Relaxed point defects in Ti2CN (R-3m)

Each is one defect in a periodic cell, named by the atoms that it adds and removes. Nearby atoms may have rearranged, and its site needn't be the most stable one. Unless it was free, the lattice is the bulk crystal's, which may come from another functional.

One interstitial H atom (C13HN13Ti26), relaxed in r2SCAN with the lattice free:
53
Lattice="-4.5278 -4.3627 4.9634 -6.0526 1.7531 -4.9707 -9.0644 -8.7308 -4.9763" pbc="T T T"
Ti -13.585 -6.122 -8.709
N -13.592 -7.848 -7.466
N -12.079 -5.228 -7.454
N -10.576 -2.605 -7.454
Ti -16.565 -9.671 -6.261
Ti -12.077 -6.969 -6.209
Ti -10.574 -4.359 -6.193
Ti -9.078 -1.719 -6.206
C -15.099 -8.722 -4.982
C -12.076 -8.72 -4.983
C -13.593 -6.098 -4.983
C -10.563 -6.102 -4.977
C -9.064 -3.477 -4.979
C -7.549 -0.857 -4.977
Ti -15.087 -10.463 -3.757
Ti -10.559 -7.85 -3.762
Ti -13.591 -7.843 -3.768
Ti -7.549 -2.613 -3.762
Ti -6.039 0.019 -3.754
Ti -12.086 -5.228 -3.746
Ti -9.073 -5.223 -3.739
Ti -10.563 -2.606 -3.746
N -13.589 -9.587 -2.503
N -10.561 -9.596 -2.507
N -12.084 -6.97 -2.5
N -9.051 -6.975 -2.495
N -10.568 -4.352 -2.494
N -7.541 -4.359 -2.486
N -9.057 -1.739 -2.498
N -6.036 -1.745 -2.492
Ti -13.594 -11.354 -1.258
Ti -12.125 -8.64 -1.294
Ti -9.057 -8.723 -1.239
Ti -10.564 -6.095 -1.238
Ti -7.543 -6.11 -1.231
Ti -9.053 -3.492 -1.24
Ti -6.031 -3.493 -1.221
Ti -4.512 -0.856 -1.234
H -11.177 -9.949 -0.361
C -12.107 -10.491 -0.004
C -10.567 -7.845 -0.011
C -9.055 -5.231 -0.009
C -6.032 -5.233 -0.003
C -10.563 -2.602 -0.013
C -7.54 -2.614 -0.007
C -4.519 -2.609 -0.002
Ti -9.056 -6.962 1.217
Ti -7.535 -4.356 1.223
Ti -3.001 -1.735 1.223
Ti -10.518 -9.57 1.305
N -7.54 -6.101 2.476
N -6.029 -3.482 2.478
Ti -6.026 -5.233 3.729

One interstitial Li atom (C16LiN16Ti32), relaxed in r2SCAN with the lattice free:
65
Lattice="-6.0684 -3.5036 -4.9829 0 -7.0071 4.9829 -12.1367 -7.0071 4.9829" pbc="T T T"
N -9.113 -7.016 -2.475
N -6.067 -7.002 -2.493
N -7.577 -4.385 -2.493
N -4.556 -4.385 -2.493
N -3.038 -1.763 -2.487
Li -6.067 -5.257 -1.936
Ti -15.139 -8.787 -1.218
Ti -12.135 -8.761 -1.21
Ti -9.131 -8.787 -1.218
Ti -7.764 -6.237 -1.137
C -15.172 -10.515 0.009
C -12.135 -10.499 0.012
C -9.098 -10.515 0.009
C -13.641 -7.892 0.012
C -10.63 -7.892 0.012
C -7.596 -7.903 0.024
C -6.067 -5.257 0.008
Ti -16.675 -9.646 1.234
Ti -13.646 -9.633 1.231
Ti -10.624 -9.633 1.231
Ti -7.595 -9.646 1.234
Ti -12.135 -7.016 1.231
Ti -12.135 -12.223 1.264
Ti -9.137 -7.03 1.264
Ti -6.067 -7.011 1.255
Ti -7.585 -4.381 1.255
Ti -4.548 -4.381 1.255
N -15.158 -14.023 2.508
N -13.663 -11.388 2.496
N -10.608 -11.388 2.496
N -12.135 -8.761 2.473
N -9.096 -8.77 2.496
N -6.067 -8.748 2.508
N -7.579 -6.131 2.494
N -4.554 -6.131 2.494
N -1.51 -6.124 2.496
N -6.067 -3.511 2.494
Ti -15.159 -10.507 3.745
Ti -12.135 -10.528 3.711
Ti -9.111 -10.507 3.745
Ti -10.605 -7.877 3.711
Ti -16.506 -13.245 3.846
Ti -13.614 -13.154 3.764
Ti -10.656 -13.154 3.764
Ti -6.067 -10.305 3.846
Ti -7.592 -7.846 3.764
Ti -4.542 -7.846 3.764
C -16.675 -14.911 5.007
C -15.148 -12.266 5.007
C -12.135 -12.261 4.992
C -9.123 -12.266 5.007
C -13.664 -9.644 4.951
C -10.607 -9.644 4.951
C -7.594 -9.618 5.007
C -4.54 -9.618 5.007
Ti -12.135 -8.761 5.97
Ti -15.133 -14.037 6.247
Ti -13.639 -11.394 6.217
Ti -10.631 -11.394 6.217
Ti -9.103 -8.747 6.217
Ti -3.031 -8.747 6.217
N -10.624 -13.131 7.479
Ti -13.666 -14.884 8.694
Ti -12.135 -12.277 8.727
C -12.135 -14.003 9.933

One interstitial B atom (BC16N16Ti32), relaxed in r2SCAN with the lattice free:
65
Lattice="-6.0501 -3.493 -5.0096 0 -6.9861 5.0096 -12.1002 -6.9861 5.0096" pbc="T T T"
Ti -9.172 -5.307 -3.635
N -9.079 -7.01 -2.485
N -7.56 -4.376 -2.37
Ti -9.079 -8.72 -1.235
Ti -6.042 -8.72 -1.235
Ti -10.596 -6.129 -1.216
Ti -7.56 -6.11 -1.192
Ti -4.525 -6.129 -1.216
Ti -6.059 -3.509 -1.192
Ti -3.039 -3.519 -1.235
C -13.611 -7.869 -0.044
C -10.562 -7.89 -0.012
C -7.56 -7.872 0.026
C -9.071 -5.249 0.022
C -6.049 -5.249 0.022
C -4.533 -2.628 0.026
C -1.51 -2.472 -0.008
C -0.134 -0.089 -0.008
B -1.51 -0.883 0.206
Ti -13.611 -9.659 1.149
Ti -12.06 -6.974 1.149
Ti -16.624 -9.609 1.246
Ti -10.597 -9.609 1.246
Ti -9.072 -6.973 1.246
Ti -6.049 -6.973 1.246
Ti -4.555 -4.387 1.246
Ti -7.56 -4.376 1.259
Ti -18.049 -12.293 1.375
Ti -7.56 -9.501 1.375
N -15.159 -8.763 2.417
N -12.062 -8.763 2.417
N -18.142 -13.996 2.525
N -16.62 -11.361 2.525
N -13.611 -11.351 2.504
N -10.601 -11.361 2.525
N -9.082 -8.73 2.525
N -6.039 -8.73 2.525
N -10.595 -6.128 2.504
N -7.56 -6.121 2.511
N -4.526 -6.128 2.504
N -6.049 -3.504 2.511
Ti -13.611 -7.869 3.245
Ti -13.611 -13.105 3.751
Ti -12.082 -10.505 3.775
Ti -9.062 -10.495 3.818
Ti -10.563 -7.875 3.775
Ti -7.56 -7.857 3.793
Ti -4.558 -7.875 3.775
Ti -9.076 -5.251 3.751
Ti -6.045 -5.251 3.751
C -16.659 -14.876 4.997
C -15.117 -12.205 4.997
C -12.104 -12.205 4.997
C -10.588 -9.614 5.035
C -7.56 -9.617 5.032
C -2.886 -7.075 5.002
C -9.103 -7.006 4.997
C -6.018 -7.006 4.997
Ti -15.161 -13.96 6.158
Ti -13.61 -11.375 6.255
Ti -10.565 -11.373 6.256
Ti -9.054 -8.754 6.256
Ti -6.067 -8.754 6.256
N -13.61 -13.067 7.427
N -9.071 -10.49 7.52

One interstitial O atom (C16N16OTi32), relaxed in r2SCAN with the lattice free:
65
Lattice="-6.077 -3.5085 -4.9878 0 -7.0171 4.9878 -12.154 -7.0171 4.9878" pbc="T T T"
O -6.082 -3.514 -3.897
Ti -9.116 -5.266 -3.727
N -9.13 -7.024 -2.487
N -7.688 -4.441 -2.413
Ti -15.169 -8.76 -1.232
Ti -12.159 -8.763 -1.236
Ti -9.149 -8.76 -1.232
Ti -10.652 -6.153 -1.236
Ti -7.631 -6.132 -1.202
Ti -4.533 -6.132 -1.202
Ti -6.082 -3.514 -1.208
Ti -3.04 -3.546 -1.202
C -15.196 -10.525 0.003
C -12.159 -10.528 0.008
C -9.122 -10.525 0.003
C -13.673 -7.897 -0.003
C -10.645 -7.897 -0.003
C -7.607 -7.902 0.003
C -9.123 -5.27 0.008
C -6.082 -5.263 0.009
C -3.041 -5.27 0.008
C -4.568 -2.64 0.009
Ti -13.638 -9.659 1.23
Ti -10.68 -9.659 1.23
Ti -12.159 -7.023 1.203
Ti -9.137 -6.985 1.23
Ti -7.589 -4.384 1.249
Ti -4.575 -4.384 1.249
Ti -15.202 -12.283 1.261
Ti -16.562 -9.565 1.255
Ti -7.756 -9.565 1.255
Ti -6.082 -7.028 1.261
N -15.188 -14.041 2.5
N -13.673 -11.416 2.5
N -10.645 -11.416 2.5
N -15.205 -8.782 2.478
N -12.159 -8.789 2.478
N -9.113 -8.782 2.478
N -10.63 -6.14 2.478
N -7.597 -6.137 2.5
N -4.567 -6.137 2.5
N -1.534 -6.14 2.478
N -6.082 -3.514 2.498
N -16.63 -11.458 2.575
N -6.082 -8.677 2.575
Ti -13.71 -7.918 3.673
Ti -10.608 -7.918 3.673
Ti -13.666 -13.17 3.752
Ti -12.159 -10.565 3.755
Ti -9.124 -10.564 3.786
Ti -7.575 -7.881 3.786
Ti -4.589 -7.881 3.786
C -12.159 -7.023 4.726
C -16.711 -14.919 4.991
C -12.159 -12.291 4.985
C -13.673 -9.658 4.991
C -10.645 -9.658 4.991
C -7.596 -9.657 4.997
Ti -15.182 -14.002 6.218
Ti -13.703 -11.441 6.218
Ti -10.615 -11.441 6.218
Ti -12.159 -8.956 6.243
Ti -6.082 -8.791 6.237
N -12.159 -10.522 7.466
Ti -12.159 -12.249 8.66
